Tetragonal Rb2Cd2F4BrCl from first principles

Rb2Cd2F4BrCl was built from RbCdF2Cl (P4mm; itself a constructed crystal) by replacing 50% of the Cl by Br in an ordered pattern.

Our DFT code relaxed the cell in r2SCAN, with our DFT code's soft PAW datasets, plane waves to 500 eV, Gaussian smearing of 0.02 eV. That geometry also served for the hybrid HSE06 (VASP). A copy was also relaxed with PBEsol (our DFT code).

Computing times, on virtual CPUs of a shared AMD EPYC server
Method | k-points | One run
r2SCAN (our DFT code) | 4×4×4 | 51 s on 1 CPU
PBEsol (our DFT code) | 4×4×4 | 26 s on 1 CPU
MS-PBEl (VASP) | 4×4×4 | not given
r2SCAN+D4 (our DFT code) | 4×4×4 | 23 s on 1 CPU
HSE06 (VASP) | 2×2×2 | not given
DD-RSH-CAM (VASP) | 2×2×2 | not given
HSE06+BSE (VASP) | 4×4×4 | not given
One run is the wall time to compute the 10-atom cell from scratch, at fixed geometry with those k-points, plus any analysis of its bands, orbitals and charges, which differs between methods. One run of DD-RSH-CAM (VASP) leaves out the run for its permittivity. The time of a method with +BSE in its name includes its semilocal bands and screening, but not the run whose gap it borrows.

The formation energy's elemental references include the Br2 molecule.

Tetragonal, I4mm (No. 107), with a = 6.005 Å, c = 13.114 Å
F 8c (0.251, 0.251, 0.1430)
Br 2a (0, 0, 0.3882)
Cl 2a (0, 0, 0.8881)
Rb 4b (0, 1/2, 0.0039)
Cd 2a (0, 0, 0.1912), 2a (0, 0, 0.6985)

Rb has 4 F at 2.80 Å.

At 0 K, r2SCAN finds no imaginary vibration at the zone centre.

Property | Method and value
Band gap (eV) | r2SCAN gives 3.64, HSE06 gives 4.52, PBEsol gives 3.01
Formation energy (eV/atom) | r2SCAN gives −2.320, PBEsol gives −2.068
Volume per atom (Å³) | r2SCAN gives 23.65, PBEsol gives 23.34
Mean static permittivity | r2SCAN gives 5.1, PBEsol gives 5.6
Bulk modulus (GPa) | PBEsol gives 31
Harmonic-mean electron mass (m_e) | r2SCAN gives 0.441, PBEsol gives 0.416

In r2SCAN the gap is nearly direct in this ordered cell; the valence edge is mainly Br p and Cl p; the conduction edge is mainly Cd s and Rb s. The hybrid DD-RSH-CAM in the program VASP disagrees on the band gap, giving 7.06 eV. MS-PBEl in the program VASP disagrees on the volume per atom, giving 25.52 Å³. Excitons were added by the Bethe-Salpeter equation (HSE06+BSE, in VASP), on PBEsol bands moved rigidly to the gap of HSE06. The equation's k-mesh and limited bands can put its refractive index 5% off, or 10% near the absorption edge. HSE06's gap is often 1 to 3 eV too narrow in a wide-gap crystal, and about 1 eV in a thin film, which puts the excitons too low by as much, and an index up to 15% too high. In HSE06+BSE, the mean refractive index at 589 nm is 1.73.